Relaxed structures from a DFT study of atomic Cl adsorbed on Si-terminated tetragonal MoSi2(112) precovered with 4.8 Cl per nm²

They can include metastable forms and reference structures, such as a clean host or a free molecule. Learned potentials proposed many of the starting structures, and made any amorphous part.

A slab (Cl6Mo24Si60), relaxed in rev-vdW-DF2 with the first 48 atoms held:
90
Lattice="12.8556 0 0 -3.222 9.6417 0 0 0 25" pbc="T T F"
Si 3.178 3.18 6
Si 9.606 3.18 6
Si -0.039 6.394 6
Si 6.389 6.394 6
Si 3.172 9.608 6
Si 9.6 9.608 6
Si 5.609 2.397 6.673
Si 12.036 2.397 6.673
Si 2.392 5.611 6.673
Si 8.82 5.611 6.673
Si -0.825 8.825 6.673
Si 5.603 8.825 6.673
Mo 1.581 1.583 7.321
Mo 8.009 1.583 7.321
Mo 4.793 4.797 7.321
Mo 11.22 4.797 7.321
Mo 1.576 8.011 7.321
Mo 8.004 8.011 7.321
Si 3.982 0.769 7.968
Si 10.41 0.769 7.968
Si 0.765 3.983 7.968
Si 7.193 3.983 7.968
Si 3.977 7.197 7.968
Si 10.404 7.197 7.968
Si 3.196 3.199 8.641
Si 9.624 3.199 8.641
Si -0.02 6.413 8.641
Si 6.407 6.413 8.641
Si 3.191 9.627 8.641
Si 9.619 9.627 8.641
Mo 5.597 2.385 9.289
Mo 12.024 2.385 9.289
Mo 2.38 5.599 9.289
Mo 8.808 5.599 9.289
Mo -0.836 8.813 9.289
Mo 5.591 8.813 9.289
Si 1.57 1.571 9.937
Si 7.997 1.571 9.937
Si 4.781 4.785 9.937
Si 11.209 4.785 9.937
Si 1.564 7.999 9.937
Si 7.992 7.999 9.937
Si 4 0.787 10.609
Si 10.428 0.787 10.609
Si 0.784 4.001 10.609
Si 7.212 4.001 10.609
Si 3.995 7.215 10.609
Si 10.423 7.215 10.609
Mo 3.196 3.199 11.248
Mo 9.624 3.199 11.248
Mo -0.02 6.412 11.248
Mo 6.407 6.412 11.248
Mo 3.191 9.627 11.248
Mo 9.619 9.627 11.248
Si 5.615 2.404 11.861
Si 12.043 2.404 11.861
Si 2.398 5.618 11.861
Si 8.826 5.618 11.861
Si -0.818 8.831 11.861
Si 5.61 8.831 11.861
Si 1.574 1.577 12.772
Si 8.002 1.577 12.773
Si 4.786 4.791 12.773
Si 11.213 4.791 12.773
Si 1.569 8.005 12.772
Si 7.997 8.005 12.772
Mo 4.011 0.798 13.131
Mo 10.439 0.798 13.131
Mo 0.794 4.011 13.131
Mo 7.223 4.011 13.131
Mo 4.006 7.226 13.131
Mo 10.434 7.226 13.131
Si 3.167 3.168 13.842
Si 9.595 3.167 13.842
Si -0.049 6.383 13.842
Si 6.379 6.383 13.842
Si 3.16 9.596 13.842
Si 9.588 9.596 13.842
Si -0.77 2.445 14.468
Si 5.657 2.446 14.468
Si 2.445 5.655 14.467
Si 8.874 5.654 14.467
Si -0.78 8.877 14.468
Si 5.648 8.878 14.467
Cl -0.765 2.445 16.555
Cl 5.662 2.445 16.555
Cl 2.447 5.657 16.554
Cl 8.876 5.657 16.554
Cl -0.773 8.875 16.554
Cl 5.655 8.875 16.554

A slab (Cl6Mo24Si60), relaxed in rev-vdW-DF2 with the first 48 atoms held:
90
Lattice="12.8556 0 0 -3.222 9.6417 0 0 0 25" pbc="T T F"
Si 3.178 3.18 6
Si 9.606 3.18 6
Si -0.039 6.394 6
Si 6.389 6.394 6
Si 3.172 9.608 6
Si 9.6 9.608 6
Si 5.609 2.397 6.673
Si 12.036 2.397 6.673
Si 2.392 5.611 6.673
Si 8.82 5.611 6.673
Si -0.825 8.825 6.673
Si 5.603 8.825 6.673
Mo 1.581 1.583 7.321
Mo 8.009 1.583 7.321
Mo 4.793 4.797 7.321
Mo 11.22 4.797 7.321
Mo 1.576 8.011 7.321
Mo 8.004 8.011 7.321
Si 3.982 0.769 7.968
Si 10.41 0.769 7.968
Si 0.765 3.983 7.968
Si 7.193 3.983 7.968
Si 3.977 7.197 7.968
Si 10.404 7.197 7.968
Si 3.196 3.199 8.641
Si 9.624 3.199 8.641
Si -0.02 6.413 8.641
Si 6.407 6.413 8.641
Si 3.191 9.627 8.641
Si 9.619 9.627 8.641
Mo 5.597 2.385 9.289
Mo 12.024 2.385 9.289
Mo 2.38 5.599 9.289
Mo 8.808 5.599 9.289
Mo -0.836 8.813 9.289
Mo 5.591 8.813 9.289
Si 1.57 1.571 9.937
Si 7.997 1.571 9.937
Si 4.781 4.785 9.937
Si 11.209 4.785 9.937
Si 1.564 7.999 9.937
Si 7.992 7.999 9.937
Si 4 0.787 10.609
Si 10.428 0.787 10.609
Si 0.784 4.001 10.609
Si 7.212 4.001 10.609
Si 3.995 7.215 10.609
Si 10.423 7.215 10.609
Mo 3.198 3.199 11.25
Mo 6.409 6.408 11.248
Mo 3.192 9.622 11.249
Mo 9.625 3.207 11.264
Mo -0.04 6.418 11.264
Mo 9.626 9.604 11.258
Si 8.797 5.646 11.828
Si 5.615 2.396 11.854
Si 12.042 2.41 11.863
Si 2.404 5.614 11.856
Si -0.828 8.832 11.861
Si 5.618 8.824 11.858
Si 11.244 4.78 12.735
Si 1.594 8.004 12.742
Si 1.601 1.574 12.755
Si 7.993 1.568 12.752
Si 4.786 4.786 12.768
Si 7.991 7.993 12.785
Mo 4.027 0.797 13.125
Mo 10.446 0.784 13.13
Mo 0.806 4.01 13.132
Mo 7.209 4.001 13.131
Mo 4.006 7.221 13.126
Mo -2.409 7.241 13.25
Si 3.186 3.154 13.846
Si 0.024 6.357 13.843
Si 6.376 6.377 13.849
Si 3.18 9.59 13.85
Si 9.621 9.602 13.818
Si 9.658 3.046 13.862
Si 9.049 5.307 14.233
Si -0.537 2.284 14.479
Si 5.679 2.413 14.462
Si 2.531 5.595 14.47
Si -0.508 8.749 14.466
Si 5.648 8.847 14.458
Cl 9.78 6.555 15.812
Cl 5.692 8.875 16.549
Cl -0.621 2.311 16.568
Cl 5.689 2.406 16.554
Cl 2.505 5.608 16.56
Cl -0.62 8.81 16.553

A slab (Cl6Mo24Si60), relaxed in rev-vdW-DF2 with the first 48 atoms held:
90
Lattice="12.8556 0 0 -3.222 9.6417 0 0 0 25" pbc="T T F"
Si 3.178 3.18 6
Si 9.606 3.18 6
Si -0.039 6.394 6
Si 6.389 6.394 6
Si 3.172 9.608 6
Si 9.6 9.608 6
Si 5.609 2.397 6.673
Si 12.036 2.397 6.673
Si 2.392 5.611 6.673
Si 8.82 5.611 6.673
Si -0.825 8.825 6.673
Si 5.603 8.825 6.673
Mo 1.581 1.583 7.321
Mo 8.009 1.583 7.321
Mo 4.793 4.797 7.321
Mo 11.22 4.797 7.321
Mo 1.576 8.011 7.321
Mo 8.004 8.011 7.321
Si 3.982 0.769 7.968
Si 10.41 0.769 7.968
Si 0.765 3.983 7.968
Si 7.193 3.983 7.968
Si 3.977 7.197 7.968
Si 10.404 7.197 7.968
Si 3.196 3.199 8.641
Si 9.624 3.199 8.641
Si -0.02 6.413 8.641
Si 6.407 6.413 8.641
Si 3.191 9.627 8.641
Si 9.619 9.627 8.641
Mo 5.597 2.385 9.289
Mo 12.024 2.385 9.289
Mo 2.38 5.599 9.289
Mo 8.808 5.599 9.289
Mo -0.836 8.813 9.289
Mo 5.591 8.813 9.289
Si 1.57 1.571 9.937
Si 7.997 1.571 9.937
Si 4.781 4.785 9.937
Si 11.209 4.785 9.937
Si 1.564 7.999 9.937
Si 7.992 7.999 9.937
Si 4 0.787 10.609
Si 10.428 0.787 10.609
Si 0.784 4.001 10.609
Si 7.212 4.001 10.609
Si 3.995 7.215 10.609
Si 10.423 7.215 10.609
Mo 3.198 3.199 11.243
Mo 9.618 3.189 11.239
Mo -0.026 6.41 11.248
Mo 6.407 6.41 11.249
Mo 9.619 9.619 11.245
Mo 3.194 9.626 11.256
Si 8.785 5.637 11.839
Si 5.619 2.396 11.866
Si 12.01 2.406 11.877
Si 2.404 5.618 11.856
Si -0.818 8.827 11.856
Si 5.616 8.833 11.873
Si 1.577 1.569 12.748
Si 8.035 1.608 12.707
Si -1.576 4.762 12.667
Si 4.783 4.785 12.767
Si 1.576 7.998 12.798
Si 7.994 8 12.789
Mo 4.005 0.792 13.124
Mo 10.45 0.806 13.143
Mo 0.809 4.007 13.128
Mo 7.209 4.005 13.15
Mo -2.396 7.228 13.148
Mo 4.007 7.221 13.123
Si 3.167 3.158 13.831
Si -0.027 6.356 13.84
Si 3.187 9.604 13.84
Si 9.615 9.564 13.829
Si 6.381 6.343 13.86
Si 9.254 5.268 14.169
Si 9.422 2.858 14.348
Si -0.597 2.311 14.467
Si 5.598 2.449 14.476
Si 2.481 5.636 14.464
Si -0.703 8.829 14.468
Si 5.727 8.778 14.48
Cl 8.975 2.681 16.4
Cl -0.399 2.289 16.544
Cl 2.477 5.629 16.549
Cl 5.445 2.458 16.556
Cl 5.737 8.675 16.565
Cl -0.707 8.811 16.553

A slab (Cl7Mo24Si60), relaxed in rev-vdW-DF2 with the first 48 atoms held:
91
Lattice="12.8556 0 0 -3.222 9.6417 0 0 0 25" pbc="T T F"
Si 3.178 3.18 6
Si 9.606 3.18 6
Si -0.039 6.394 6
Si 6.389 6.394 6
Si 3.172 9.608 6
Si 9.6 9.608 6
Si 5.609 2.397 6.673
Si 12.036 2.397 6.673
Si 2.392 5.611 6.673
Si 8.82 5.611 6.673
Si -0.825 8.825 6.673
Si 5.603 8.825 6.673
Mo 1.581 1.583 7.321
Mo 8.009 1.583 7.321
Mo 4.793 4.797 7.321
Mo 11.22 4.797 7.321
Mo 1.576 8.011 7.321
Mo 8.004 8.011 7.321
Si 3.982 0.769 7.968
Si 10.41 0.769 7.968
Si 0.765 3.983 7.968
Si 7.193 3.983 7.968
Si 3.977 7.197 7.968
Si 10.404 7.197 7.968
Si 3.196 3.199 8.641
Si 9.624 3.199 8.641
Si -0.02 6.413 8.641
Si 6.407 6.413 8.641
Si 3.191 9.627 8.641
Si 9.619 9.627 8.641
Mo 5.597 2.385 9.289
Mo 12.024 2.385 9.289
Mo 2.38 5.599 9.289
Mo 8.808 5.599 9.289
Mo -0.836 8.813 9.289
Mo 5.591 8.813 9.289
Si 1.57 1.571 9.937
Si 7.997 1.571 9.937
Si 4.781 4.785 9.937
Si 11.209 4.785 9.937
Si 1.564 7.999 9.937
Si 7.992 7.999 9.937
Si 4 0.787 10.609
Si 10.428 0.787 10.609
Si 0.784 4.001 10.609
Si 7.212 4.001 10.609
Si 3.995 7.215 10.609
Si 10.423 7.215 10.609
Mo 9.629 3.193 11.247
Mo -0.024 6.409 11.247
Mo 3.185 9.618 11.244
Mo 9.614 9.627 11.25
Mo 3.198 3.195 11.252
Mo 6.398 6.409 11.267
Si 5.62 2.403 11.855
Si 12.035 2.397 11.863
Si 2.397 5.602 11.868
Si 8.824 5.633 11.856
Si -0.815 8.829 11.851
Si 5.603 8.816 12.003
Si 8.012 1.567 12.737
Si 11.231 4.792 12.736
Si 8.017 8.031 12.71
Si 1.584 1.576 12.752
Si 4.801 4.79 12.774
Si 1.557 8.005 12.761
Mo 4.002 0.792 13.122
Mo 0.795 4.005 13.122
Mo 7.226 4 13.125
Mo -2.412 7.22 13.127
Mo 10.485 0.841 13.177
Mo 3.963 7.208 13.164
Si 3.175 3.163 13.838
Si 9.611 3.163 13.805
Si 6.529 6.332 13.834
Si -0.052 6.378 13.833
Si 3.154 9.618 13.825
Si 9.633 9.576 13.824
Si 5.681 2.391 14.45
Si -0.645 2.395 14.462
Si 9.062 5.503 14.469
Si 2.392 5.655 14.483
Si -0.76 8.86 14.457
Si 5.182 7.893 15.136
Cl 9.656 0.015 15.451
Cl 5.725 2.449 16.54
Cl -0.734 8.855 16.546
Cl -0.717 2.375 16.551
Cl 2.197 5.511 16.56
Cl 8.994 5.557 16.556
Cl 5.072 7.343 17.112

A slab (Cl7Mo24Si60), relaxed in rev-vdW-DF2 with the first 48 atoms held:
91
Lattice="12.8556 0 0 -3.222 9.6417 0 0 0 25" pbc="T T F"
Si 3.178 3.18 6
Si 9.606 3.18 6
Si -0.039 6.394 6
Si 6.389 6.394 6
Si 3.172 9.608 6
Si 9.6 9.608 6
Si 5.609 2.397 6.673
Si 12.036 2.397 6.673
Si 2.392 5.611 6.673
Si 8.82 5.611 6.673
Si -0.825 8.825 6.673
Si 5.603 8.825 6.673
Mo 1.581 1.583 7.321
Mo 8.009 1.583 7.321
Mo 4.793 4.797 7.321
Mo 11.22 4.797 7.321
Mo 1.576 8.011 7.321
Mo 8.004 8.011 7.321
Si 3.982 0.769 7.968
Si 10.41 0.769 7.968
Si 0.765 3.983 7.968
Si 7.193 3.983 7.968
Si 3.977 7.197 7.968
Si 10.404 7.197 7.968
Si 3.196 3.199 8.641
Si 9.624 3.199 8.641
Si -0.02 6.413 8.641
Si 6.407 6.413 8.641
Si 3.191 9.627 8.641
Si 9.619 9.627 8.641
Mo 5.597 2.385 9.289
Mo 12.024 2.385 9.289
Mo 2.38 5.599 9.289
Mo 8.808 5.599 9.289
Mo -0.836 8.813 9.289
Mo 5.591 8.813 9.289
Si 1.57 1.571 9.937
Si 7.997 1.571 9.937
Si 4.781 4.785 9.937
Si 11.209 4.785 9.937
Si 1.564 7.999 9.937
Si 7.992 7.999 9.937
Si 4 0.787 10.609
Si 10.428 0.787 10.609
Si 0.784 4.001 10.609
Si 7.212 4.001 10.609
Si 3.995 7.215 10.609
Si 10.423 7.215 10.609
Mo 3.193 3.195 11.247
Mo 6.401 6.404 11.244
Mo 9.623 9.62 11.247
Mo 9.614 3.196 11.267
Mo -0.025 6.413 11.25
Mo 3.193 9.623 11.252
Si 5.613 2.388 11.868
Si 12.04 2.419 11.856
Si 2.401 5.615 11.852
Si -0.826 8.825 11.863
Si 5.615 8.831 11.855
Si 8.819 5.603 12.003
Si 1.592 1.578 12.736
Si 11.234 4.818 12.71
Si 8.006 7.995 12.737
Si 8.018 1.576 12.774
Si 4.774 4.791 12.761
Si 1.579 8.004 12.752
Mo 4.011 0.792 13.122
Mo 10.443 0.786 13.125
Mo 0.805 4.006 13.127
Mo 3.997 7.22 13.122
Mo 7.18 3.994 13.164
Mo -2.376 7.268 13.177
Si 9.745 3.118 13.835
Si 3.165 3.164 13.833
Si -0.005 6.363 13.824
Si 6.37 6.404 13.825
Si 3.17 9.591 13.838
Si 9.606 9.591 13.805
Si 5.676 8.818 14.45
Si -0.577 2.289 14.469
Si 5.609 2.441 14.483
Si 2.456 5.646 14.457
Si -0.65 8.823 14.462
Si 8.398 4.679 15.136
Cl 9.65 6.443 15.451
Cl 2.482 5.641 16.546
Cl 5.72 8.877 16.54
Cl -0.645 2.343 16.556
Cl 5.413 2.297 16.56
Cl -0.723 8.803 16.551
Cl 8.287 4.13 17.112

A slab (Cl7Mo24Si60), relaxed in rev-vdW-DF2 with the first 48 atoms held:
91
Lattice="12.8556 0 0 -3.222 9.6417 0 0 0 25" pbc="T T F"
Si 3.178 3.18 6
Si 9.606 3.18 6
Si -0.039 6.394 6
Si 6.389 6.394 6
Si 3.172 9.608 6
Si 9.6 9.608 6
Si 5.609 2.397 6.673
Si 12.036 2.397 6.673
Si 2.392 5.611 6.673
Si 8.82 5.611 6.673
Si -0.825 8.825 6.673
Si 5.603 8.825 6.673
Mo 1.581 1.583 7.321
Mo 8.009 1.583 7.321
Mo 4.793 4.797 7.321
Mo 11.22 4.797 7.321
Mo 1.576 8.011 7.321
Mo 8.004 8.011 7.321
Si 3.982 0.769 7.968
Si 10.41 0.769 7.968
Si 0.765 3.983 7.968
Si 7.193 3.983 7.968
Si 3.977 7.197 7.968
Si 10.404 7.197 7.968
Si 3.196 3.199 8.641
Si 9.624 3.199 8.641
Si -0.02 6.413 8.641
Si 6.407 6.413 8.641
Si 3.191 9.627 8.641
Si 9.619 9.627 8.641
Mo 5.597 2.385 9.289
Mo 12.024 2.385 9.289
Mo 2.38 5.599 9.289
Mo 8.808 5.599 9.289
Mo -0.836 8.813 9.289
Mo 5.591 8.813 9.289
Si 1.57 1.571 9.937
Si 7.997 1.571 9.937
Si 4.781 4.785 9.937
Si 11.209 4.785 9.937
Si 1.564 7.999 9.937
Si 7.992 7.999 9.937
Si 4 0.787 10.609
Si 10.428 0.787 10.609
Si 0.784 4.001 10.609
Si 7.212 4.001 10.609
Si 3.995 7.215 10.609
Si 10.423 7.215 10.609
Mo 3.19 3.191 11.255
Mo 9.629 3.188 11.299
Mo -0.024 6.41 11.254
Mo 6.405 6.415 11.251
Mo 3.194 9.631 11.253
Mo 9.62 9.628 11.262
Si 5.619 2.395 11.86
Si 2.396 5.622 11.855
Si 8.827 5.63 11.867
Si -0.818 8.825 11.868
Si 5.607 8.838 11.86
Si 12.027 2.393 11.967
Si 1.649 1.552 12.589
Si -1.594 4.826 12.748
Si 4.764 4.793 12.744
Si 1.575 7.996 12.75
Si 7.983 8.02 12.698
Si 7.992 1.583 12.751
Mo 4.027 0.787 13.133
Mo 0.842 4.014 13.14
Mo 7.173 4.024 13.114
Mo 4 7.22 13.125
Mo 10.429 7.256 13.137
Mo 10.415 0.73 13.161
Si 3.195 3.146 13.843
Si 9.457 3.529 13.829
Si 6.35 6.379 13.829
Si 3.167 9.589 13.837
Si -0.009 6.343 13.852
Si 9.586 9.574 13.86
Si 5.631 2.483 14.473
Si 2.538 5.608 14.471
Si 8.691 5.909 14.509
Si -0.597 8.709 14.478
Si 5.625 8.794 14.463
Si 0.309 2.175 14.677
Cl 10.225 2.174 15.336
Cl 5.666 2.439 16.559
Cl 2.557 5.561 16.558
Cl 8.708 5.831 16.598
Cl -0.583 8.665 16.566
Cl 5.62 8.792 16.554
Cl 0.622 2.037 16.722

A slab (Cl7Mo24Si60), relaxed in rev-vdW-DF2 with the first 48 atoms held:
91
Lattice="12.8556 0 0 -3.222 9.6417 0 0 0 25" pbc="T T F"
Si 3.178 3.18 6
Si 9.606 3.18 6
Si -0.039 6.394 6
Si 6.389 6.394 6
Si 3.172 9.608 6
Si 9.6 9.608 6
Si 5.609 2.397 6.673
Si 12.036 2.397 6.673
Si 2.392 5.611 6.673
Si 8.82 5.611 6.673
Si -0.825 8.825 6.673
Si 5.603 8.825 6.673
Mo 1.581 1.583 7.321
Mo 8.009 1.583 7.321
Mo 4.793 4.797 7.321
Mo 11.22 4.797 7.321
Mo 1.576 8.011 7.321
Mo 8.004 8.011 7.321
Si 3.982 0.769 7.968
Si 10.41 0.769 7.968
Si 0.765 3.983 7.968
Si 7.193 3.983 7.968
Si 3.977 7.197 7.968
Si 10.404 7.197 7.968
Si 3.196 3.199 8.641
Si 9.624 3.199 8.641
Si -0.02 6.413 8.641
Si 6.407 6.413 8.641
Si 3.191 9.627 8.641
Si 9.619 9.627 8.641
Mo 5.597 2.385 9.289
Mo 12.024 2.385 9.289
Mo 2.38 5.599 9.289
Mo 8.808 5.599 9.289
Mo -0.836 8.813 9.289
Mo 5.591 8.813 9.289
Si 1.57 1.571 9.937
Si 7.997 1.571 9.937
Si 4.781 4.785 9.937
Si 11.209 4.785 9.937
Si 1.564 7.999 9.937
Si 7.992 7.999 9.937
Si 4 0.787 10.609
Si 10.428 0.787 10.609
Si 0.784 4.001 10.609
Si 7.212 4.001 10.609
Si 3.995 7.215 10.609
Si 10.423 7.215 10.609
Mo 3.193 3.189 11.227
Mo -0.017 6.414 11.246
Mo 3.185 9.627 11.249
Mo 9.603 3.202 11.252
Mo 6.407 6.397 11.263
Mo 9.614 9.636 11.257
Si 5.651 2.343 11.861
Si 12.05 2.405 11.872
Si 2.403 5.579 11.884
Si 8.819 5.606 11.867
Si -0.832 8.832 11.866
Si 5.607 8.852 11.858
Si 1.602 1.614 12.638
Si 4.743 4.899 12.64
Si 11.215 4.8 12.748
Si 1.559 8.016 12.738
Si 7.989 1.576 12.779
Si 7.992 8.031 12.796
Mo 10.432 0.808 13.129
Mo 10.425 7.226 13.114
Mo 3.995 7.256 13.123
Mo 3.982 0.785 13.156
Mo 0.797 4.023 13.155
Mo 7.251 4.037 13.223
Si 12.806 0.003 13.846
Si 9.601 3.197 13.806
Si -0.106 6.41 13.826
Si 6.34 6.458 13.844
Si 3.09 9.619 13.879
Si 4.95 2.977 14.052
Si 11.944 2.62 14.493
Si 2.637 2.89 14.492
Si 2.254 5.898 14.462
Si 8.76 5.875 14.463
Si -0.842 8.871 14.483
Si 5.53 8.982 14.455
Cl 6.431 3.328 15.624
Cl 2.544 2.502 16.539
Cl 8.791 5.782 16.546
Cl 2.31 6.026 16.541
Cl 5.594 9.012 16.542
Cl 11.8 2.577 16.575
Cl -0.836 8.656 16.558

A slab (Cl7Mo24Si60), relaxed in rev-vdW-DF2 with the first 48 atoms held:
91
Lattice="12.8556 0 0 -3.222 9.6417 0 0 0 25" pbc="T T F"
Si 3.178 3.18 6
Si 9.606 3.18 6
Si -0.039 6.394 6
Si 6.389 6.394 6
Si 3.172 9.608 6
Si 9.6 9.608 6
Si 5.609 2.397 6.673
Si 12.036 2.397 6.673
Si 2.392 5.611 6.673
Si 8.82 5.611 6.673
Si -0.825 8.825 6.673
Si 5.603 8.825 6.673
Mo 1.581 1.583 7.321
Mo 8.009 1.583 7.321
Mo 4.793 4.797 7.321
Mo 11.22 4.797 7.321
Mo 1.576 8.011 7.321
Mo 8.004 8.011 7.321
Si 3.982 0.769 7.968
Si 10.41 0.769 7.968
Si 0.765 3.983 7.968
Si 7.193 3.983 7.968
Si 3.977 7.197 7.968
Si 10.404 7.197 7.968
Si 3.196 3.199 8.641
Si 9.624 3.199 8.641
Si -0.02 6.413 8.641
Si 6.407 6.413 8.641
Si 3.191 9.627 8.641
Si 9.619 9.627 8.641
Mo 5.597 2.385 9.289
Mo 12.024 2.385 9.289
Mo 2.38 5.599 9.289
Mo 8.808 5.599 9.289
Mo -0.836 8.813 9.289
Mo 5.591 8.813 9.289
Si 1.57 1.571 9.937
Si 7.997 1.571 9.937
Si 4.781 4.785 9.937
Si 11.209 4.785 9.937
Si 1.564 7.999 9.937
Si 7.992 7.999 9.937
Si 4 0.787 10.609
Si 10.428 0.787 10.609
Si 0.784 4.001 10.609
Si 7.212 4.001 10.609
Si 3.995 7.215 10.609
Si 10.423 7.215 10.609
Mo 3.2 3.199 11.244
Mo 9.616 3.192 11.229
Mo 6.408 6.409 11.247
Mo -0.037 6.413 11.263
Mo 3.199 9.625 11.256
Mo 9.621 9.607 11.254
Si 5.617 2.392 11.866
Si 12.003 2.413 11.888
Si 2.414 5.617 11.856
Si 8.766 5.654 11.862
Si -0.828 8.824 11.867
Si 5.617 8.829 11.875
Si 8.038 1.604 12.641
Si -1.532 4.748 12.641
Si 1.595 1.573 12.742
Si 4.793 4.784 12.753
Si 1.597 8.003 12.785
Si 7.989 7.996 12.766
Mo 4.013 0.792 13.117
Mo 0.831 4.008 13.129
Mo 4.012 7.217 13.121
Mo 10.45 0.795 13.159
Mo 7.211 3.985 13.152
Mo -2.393 7.252 13.224
Si 3.186 3.152 13.831
Si 0.025 6.351 13.844
Si 3.202 9.604 13.843
Si 9.633 9.578 13.806
Si 6.385 6.31 13.871
Si 9.404 4.949 14.052
Si -0.489 2.251 14.474
Si 5.604 2.44 14.479
Si 9.306 2.636 14.49
Si 2.53 5.61 14.47
Si 5.765 8.71 14.475
Si -0.548 8.762 14.467
Cl 9.75 6.432 15.622
Cl 8.922 2.547 16.537
Cl -0.39 2.285 16.555
Cl 5.423 2.442 16.559
Cl 2.513 5.606 16.557
Cl 5.805 8.61 16.561
Cl -0.652 8.796 16.55

A slab (Cl6Mo24Si60), relaxed in rev-vdW-DF2 with the first 48 atoms held:
90
Lattice="12.8556 0 0 -3.222 9.6417 0 0 0 25" pbc="T T F"
Si 3.178 3.18 6
Si 9.606 3.18 6
Si -0.039 6.394 6
Si 6.389 6.394 6
Si 3.172 9.608 6
Si 9.6 9.608 6
Si 5.609 2.397 6.673
Si 12.036 2.397 6.673
Si 2.392 5.611 6.673
Si 8.82 5.611 6.673
Si -0.825 8.825 6.673
Si 5.603 8.825 6.673
Mo 1.581 1.583 7.321
Mo 8.009 1.583 7.321
Mo 4.793 4.797 7.321
Mo 11.22 4.797 7.321
Mo 1.576 8.011 7.321
Mo 8.004 8.011 7.321
Si 3.982 0.769 7.968
Si 10.41 0.769 7.968
Si 0.765 3.983 7.968
Si 7.193 3.983 7.968
Si 3.977 7.197 7.968
Si 10.404 7.197 7.968
Si 3.196 3.199 8.641
Si 9.624 3.199 8.641
Si -0.02 6.413 8.641
Si 6.407 6.413 8.641
Si 3.191 9.627 8.641
Si 9.619 9.627 8.641
Mo 5.597 2.385 9.289
Mo 12.024 2.385 9.289
Mo 2.38 5.599 9.289
Mo 8.808 5.599 9.289
Mo -0.836 8.813 9.289
Mo 5.591 8.813 9.289
Si 1.57 1.571 9.937
Si 7.997 1.571 9.937
Si 4.781 4.785 9.937
Si 11.209 4.785 9.937
Si 1.564 7.999 9.937
Si 7.992 7.999 9.937
Si 4 0.787 10.609
Si 10.428 0.787 10.609
Si 0.784 4.001 10.609
Si 7.212 4.001 10.609
Si 3.995 7.215 10.609
Si 10.423 7.215 10.609
Mo 9.633 3.189 11.248
Mo 3.186 9.615 11.248
Mo 3.194 3.195 11.255
Mo -0.025 6.405 11.251
Mo 6.394 6.412 11.276
Mo 9.611 9.628 11.253
Si 2.393 5.602 11.83
Si 5.617 2.405 11.857
Si 12.032 2.394 11.858
Si 8.825 5.63 11.855
Si -0.818 8.829 11.85
Si 5.608 8.817 11.985
Si 8.016 1.563 12.726
Si 11.231 4.788 12.742
Si 1.551 8.012 12.744
Si 8.016 8.03 12.704
Si 1.584 1.576 12.757
Si 4.819 4.784 12.756
Mo 4.002 0.792 13.121
Mo 7.234 3.995 13.122
Mo 10.439 7.219 13.127
Mo 10.482 0.834 13.182
Mo 0.796 4.005 13.154
Mo 3.966 7.219 13.172
Si 3.224 3.136 13.849
Si 9.616 3.157 13.807
Si 6.543 6.317 13.849
Si -0.064 6.404 13.846
Si 3.153 9.6 13.826
Si 9.637 9.571 13.827
Si 2.425 5.592 14.267
Si 5.78 2.319 14.454
Si -0.649 2.365 14.454
Si 9.085 5.478 14.468
Si -0.77 8.872 14.457
Si 5.225 7.892 15.127
Cl 9.666 0.009 15.482
Cl -0.694 2.372 16.546
Cl 5.786 2.387 16.548
Cl -0.742 8.873 16.55
Cl 9.023 5.538 16.559
Cl 4.942 7.311 17.085
